Relaxed crystal structures

AlGePo (R-3m), relaxed in rev-vdW-DF2:
{"group": "R-3m", "cell": {"a": 4.174, "c": 35.98}, "sites": [["Al", "6c", 0, 0, 0.2464], ["Ge", "6c", 0, 0, 0.1776], ["Po", "6c", 0, 0, 0.3824]]}

GaGeTe (R-3m), relaxed in rev-vdW-DF2:
{"group": "R-3m", "cell": {"a": 4.101, "c": 34.959}, "sites": [["Ga", "6c", 0, 0, 0.2483], ["Ge", "6c", 0, 0, 0.178], ["Te", "6c", 0, 0, 0.3818]]}

CaGe2 (R-3m), relaxed in rev-vdW-DF2:
{"group": "R-3m", "cell": {"a": 4.016, "c": 30.149}, "sites": [["Ca", "6c", 0, 0, 0.0807], ["Ge", "6c", 0, 0, 0.1854], ["Ge", "6c", 0, 0, 0.3508]]}

LaGeI (R-3m), relaxed in rev-vdW-DF2:
{"group": "R-3m", "cell": {"a": 4.399, "c": 34.871}, "sites": [["La", "6c", 0, 0, 0.4417], ["Ge", "6c", 0, 0, 0.1629], ["I", "6c", 0, 0, 0.285]]}

BiGeI (R-3m), relaxed in rev-vdW-DF2:
{"group": "R-3m", "cell": {"a": 4.267, "c": 40.85}, "sites": [["Bi", "6c", 0, 0, 0.3553], ["Ge", "6c", 0, 0, 0.1588], ["I", "6c", 0, 0, 0.0949]]}

GeBiAt (R-3m), relaxed in rev-vdW-DF2:
{"group": "R-3m", "cell": {"a": 4.297, "c": 41.06}, "sites": [["Bi", "6c", 0, 0, 0.3551], ["Ge", "6c", 0, 0, 0.1587], ["At", "6c", 0, 0, 0.0925]]}

BiGeI (R-3m), relaxed in rev-vdW-DF2:
{"group": "R-3m", "cell": {"a": 4.253, "c": 44.573}, "sites": [["Bi", "6c", 0, 0, 0.3135], ["Ge", "6c", 0, 0, 0.1744], ["I", "6c", 0, 0, 0.2325]]}

BiGeI (R-3m), relaxed in rev-vdW-DF2:
{"group": "R-3m", "cell": {"a": 4.259, "c": 41.35}, "sites": [["Bi", "6c", 0, 0, 0.3551], ["Ge", "6c", 0, 0, 0.1745], ["I", "6c", 0, 0, 0.2372]]}

GeSbTe (R-3m), relaxed in rev-vdW-DF2:
{"group": "R-3m", "cell": {"a": 4.095, "c": 37.462}, "sites": [["Sb", "6c", 0, 0, 0.3113], ["Ge", "6c", 0, 0, 0.1422], ["Te", "6c", 0, 0, 0.4358]]}
